Relaxed structures: P-3m1 BaMg2Bi2(0001) on F-43m NbFeSb(100)

5 cells of BaMg2Bi2(0001) on 6 of NbFeSb(100), with [1-100] along [01-1]; the film is strained by +3.2% and −0.7% in the plane and −0.7% along its normal. The learned potential PET-MAD placed the film on the substrate, for up to three pairs of terminations. DFT then relaxed up to 6 Å on each side of the interface, with the rest of the substrate held and the rest of the film rigid, and the same atoms of each slab alone.

The interface (15 Ba, 30 Bi, 48 Fe, 30 Mg, 48 Nb and 48 Sb atoms), relaxed in r2SCAN+rVV10:
219
Lattice="0 8.3583 0 -12.5375 -4.1792 0 0 0 60.48" pbc="T T F"
Fe -10.449 -0.003 6.852
Fe -2.091 -0.002 6.852
Fe -6.27 4.177 6.852
Sb -8.136 0.003 7.853
Sb -4.406 0.002 7.852
Sb -12.315 4.183 7.853
Sb -8.585 4.181 7.852
Sb -3.957 4.183 7.853
Sb -0.227 4.181 7.852
Nb -10.448 -1.89 8.17
Nb -10.452 1.888 8.173
Nb -2.094 1.888 8.173
Nb -6.269 2.289 8.17
Nb -6.273 6.068 8.173
Nb -2.09 6.468 8.17
Fe -8.358 -2.09 9.532
Fe -8.361 2.09 9.531
Fe -4.179 2.089 9.532
Fe -0.003 2.09 9.531
Fe -4.182 6.269 9.531
Fe 0 6.268 9.532
Nb -8.353 0 10.944
Nb -4.186 0 10.945
Nb -12.532 4.179 10.944
Nb -8.366 4.179 10.945
Nb -4.173 4.179 10.944
Nb -0.007 4.179 10.945
Sb -10.449 -2.084 11.03
Sb -10.448 2.086 11.031
Sb -6.27 2.095 11.03
Sb -2.089 2.086 11.031
Sb -6.268 6.265 11.031
Sb -2.091 6.274 11.03
Fe -10.448 0 12.469
Fe -6.269 0 12.469
Fe -2.09 0 12.469
Fe -10.448 4.179 12.469
Fe -6.269 4.179 12.469
Fe -2.09 4.179 12.469
Nb -10.448 -2.09 13.947
Nb -6.269 -2.09 13.947
Sb -8.358 0 13.947
Sb -4.179 0 13.947
Sb 0 0 13.947
Nb -10.448 2.09 13.947
Nb -6.269 2.09 13.947
Nb -2.09 2.09 13.947
Sb -8.358 4.179 13.947
Sb -4.179 4.179 13.947
Sb 0 4.179 13.947
Nb -2.09 6.269 13.947
Fe -8.358 -2.09 15.424
Fe -8.358 2.09 15.424
Fe -4.179 2.09 15.424
Fe 0 2.09 15.424
Fe -4.179 6.269 15.424
Fe 0 6.269 15.424
Sb -10.448 -2.09 16.902
Sb -6.269 -2.09 16.902
Nb -8.358 0 16.902
Nb -4.179 0 16.902
Nb 0 0 16.902
Sb -10.448 2.09 16.902
Sb -6.269 2.09 16.902
Sb -2.09 2.09 16.902
Nb -8.358 4.179 16.902
Nb -4.179 4.179 16.902
Nb 0 4.179 16.902
Sb -2.09 6.269 16.902
Fe -10.448 0 18.379
Fe -6.269 0 18.379
Fe -2.09 0 18.379
Fe -10.448 4.179 18.379
Fe -6.269 4.179 18.379
Fe -2.09 4.179 18.379
Nb -10.448 -2.09 19.857
Nb -6.269 -2.09 19.857
Sb -8.358 0 19.857
Sb -4.179 0 19.857
Sb 0 0 19.857
Nb -10.448 2.09 19.857
Nb -6.269 2.09 19.857
Nb -2.09 2.09 19.857
Sb -8.358 4.179 19.857
Sb -4.179 4.179 19.857
Sb 0 4.179 19.857
Nb -2.09 6.269 19.857
Fe -8.358 -2.09 21.334
Fe -8.358 2.09 21.334
Fe -4.179 2.09 21.334
Fe 0 2.09 21.334
Fe -4.179 6.269 21.334
Fe 0 6.269 21.334
Sb -10.448 -2.09 22.812
Sb -6.269 -2.09 22.812
Nb -8.358 0 22.812
Nb -4.179 0 22.812
Nb 0 0 22.812
Sb -10.448 2.09 22.812
Sb -6.269 2.09 22.812
Sb -2.09 2.09 22.812
Nb -8.358 4.179 22.812
Nb -4.179 4.179 22.812
Nb 0 4.179 22.812
Sb -2.09 6.269 22.812
Fe -10.448 0 24.289
Fe -6.269 0 24.289
Fe -2.09 0 24.289
Fe -10.448 4.179 24.289
Fe -6.269 4.179 24.289
Fe -2.09 4.179 24.289
Sb -4.178 0.001 25.748
Sb -0.001 0.001 25.75
Nb -10.456 -2.081 25.778
Sb -8.358 0.003 25.767
Nb -10.444 2.087 25.76
Nb -6.26 2.098 25.778
Nb -2.09 2.088 25.791
Sb -8.358 4.182 25.768
Sb -4.176 4.182 25.778
Sb -0.003 4.181 25.778
Nb -6.273 6.266 25.759
Nb -2.089 6.273 25.769
Fe -8.365 -2.086 27.229
Fe -8.351 2.093 27.228
Fe -4.168 2.089 27.237
Fe -0.011 2.089 27.239
Fe -4.172 6.271 27.227
Fe -0.005 6.27 27.229
Nb -12.522 -4.156 28.674
Nb -4.193 0.024 28.67
Nb -8.264 0.066 28.731
Sb -10.461 2.028 28.691
Nb -8.451 4.245 28.732
Sb -6.253 6.21 28.689
Sb -2.089 6.349 28.728
Sb -10.45 -1.938 28.759
Sb -2.09 1.999 28.818
Sb -6.265 2.241 28.758
Nb -4.11 4.169 28.783
Nb -0.068 4.168 28.782
Fe -6.229 0.023 29.941
Fe -10.482 4.199 29.94
Fe -2.095 4.196 30.043
Mg -12.176 -2.504 31.322
Mg -4.503 1.673 31.313
Mg -9.819 1.806 31.412
Mg -6.868 5.985 31.413
Mg -2.078 6.255 31.611
Bi -12.304 0.298 31.981
Bi -4.391 4.474 31.988
Bi -9.374 4.59 32.249
Bi -7.314 0.411 32.253
Bi -2.072 0.489 32.547
Ba -9.697 -0.956 34.442
Ba -4.615 -0.973 34.399
Ba -12.071 3.203 34.397
Ba -6.992 3.223 34.441
Ba -2.076 3.263 34.441
Bi -12.105 -2.333 36.587
Bi -7.09 -2.333 36.587
Bi -9.597 1.847 36.587
Bi -4.582 1.847 36.587
Bi -2.075 6.026 36.587
Mg -12.104 0.473 37.506
Mg -7.089 0.473 37.506
Mg -2.074 0.473 37.506
Mg -9.597 4.652 37.506
Mg -4.582 4.652 37.506
Mg -12.104 -2.356 39.526
Mg -7.089 -2.356 39.526
Mg -9.596 1.823 39.526
Mg -4.581 1.823 39.526
Mg -2.074 6.003 39.526
Bi -12.104 0.45 40.444
Bi -7.09 0.45 40.444
Bi -2.075 0.45 40.444
Bi -9.597 4.629 40.444
Bi -4.582 4.629 40.444
Ba -9.597 -0.941 42.609
Ba -4.582 -0.942 42.609
Ba -12.104 3.238 42.609
Ba -7.089 3.238 42.609
Ba -2.074 3.238 42.609
Bi -12.105 -2.333 44.775
Bi -7.09 -2.333 44.775
Bi -9.597 1.847 44.775
Bi -4.582 1.847 44.775
Bi -2.075 6.026 44.775
Mg -12.104 0.473 45.695
Mg -7.089 0.473 45.695
Mg -2.074 0.473 45.695
Mg -9.597 4.652 45.695
Mg -4.582 4.652 45.695
Mg -12.104 -2.356 47.715
Mg -7.089 -2.356 47.715
Mg -9.596 1.823 47.715
Mg -4.581 1.823 47.715
Mg -2.074 6.003 47.715
Bi -12.104 0.45 48.633
Bi -7.09 0.45 48.633
Bi -2.075 0.45 48.633
Bi -9.597 4.629 48.633
Bi -4.582 4.629 48.633
Ba -9.594 -0.919 50.815
Ba -4.579 -0.919 50.815
Ba -12.101 3.26 50.815
Ba -7.086 3.26 50.815
Ba -2.071 3.26 50.815
Bi -12.106 -2.312 53.096
Bi -7.091 -2.312 53.096
Bi -9.598 1.867 53.096
Bi -4.583 1.867 53.096
Bi -2.076 6.046 53.096
Mg -12.108 0.502 53.617
Mg -7.093 0.502 53.617
Mg -2.078 0.502 53.617
Mg -9.601 4.681 53.617
Mg -4.586 4.681 53.617

The strained slab of P-3m1 BaMg2Bi2(0001) alone (15 Ba, 30 Bi and 30 Mg atoms), relaxed in r2SCAN+rVV10:
75
Lattice="0 8.3583 0 -12.5375 -4.1792 0 0 0 35.84" pbc="T T F"
Mg -12.103 -2.36 6.888
Mg -7.088 -2.359 6.888
Mg -9.595 1.819 6.888
Mg -4.58 1.819 6.889
Mg -2.073 5.999 6.888
Bi -12.103 0.453 7.436
Bi -7.088 0.454 7.437
Bi -2.073 0.453 7.439
Bi -9.595 4.633 7.438
Bi -4.581 4.633 7.438
Ba -9.595 -0.937 9.731
Ba -4.58 -0.937 9.732
Ba -12.102 3.242 9.73
Ba -7.088 3.242 9.731
Ba -2.072 3.242 9.73
Bi -12.101 -2.302 11.895
Bi -7.086 -2.301 11.895
Bi -9.593 1.878 11.895
Bi -4.578 1.878 11.895
Bi -2.071 6.057 11.895
Mg -12.1 0.504 12.815
Mg -7.085 0.504 12.815
Mg -2.07 0.504 12.815
Mg -9.592 4.683 12.815
Mg -4.577 4.683 12.815
Mg -12.1 -2.325 14.835
Mg -7.085 -2.325 14.835
Mg -9.592 1.854 14.835
Mg -4.577 1.854 14.835
Mg -2.07 6.034 14.835
Bi -12.1 0.481 15.753
Bi -7.085 0.481 15.753
Bi -2.071 0.481 15.753
Bi -9.593 4.66 15.753
Bi -4.578 4.66 15.753
Ba -9.593 -0.911 17.918
Ba -4.578 -0.911 17.918
Ba -12.1 3.269 17.918
Ba -7.085 3.269 17.918
Ba -2.07 3.269 17.918
Bi -12.101 -2.302 20.084
Bi -7.086 -2.301 20.084
Bi -9.593 1.878 20.084
Bi -4.578 1.878 20.084
Bi -2.071 6.057 20.084
Mg -12.1 0.504 21.004
Mg -7.085 0.504 21.004
Mg -2.07 0.504 21.004
Mg -9.592 4.683 21.004
Mg -4.577 4.683 21.004
Mg -12.1 -2.325 23.024
Mg -7.085 -2.325 23.024
Mg -9.592 1.854 23.024
Mg -4.577 1.854 23.024
Mg -2.07 6.034 23.024
Bi -12.1 0.481 23.942
Bi -7.085 0.481 23.942
Bi -2.071 0.481 23.942
Bi -9.593 4.66 23.942
Bi -4.578 4.66 23.942
Ba -9.589 -0.888 26.123
Ba -4.574 -0.888 26.123
Ba -12.097 3.291 26.123
Ba -7.082 3.291 26.123
Ba -2.067 3.291 26.123
Bi -12.102 -2.281 28.404
Bi -7.087 -2.281 28.404
Bi -9.594 1.898 28.404
Bi -4.579 1.898 28.404
Bi -2.072 6.077 28.404
Mg -12.104 0.533 28.925
Mg -7.089 0.533 28.925
Mg -2.074 0.533 28.925
Mg -9.597 4.712 28.925
Mg -4.582 4.712 28.925
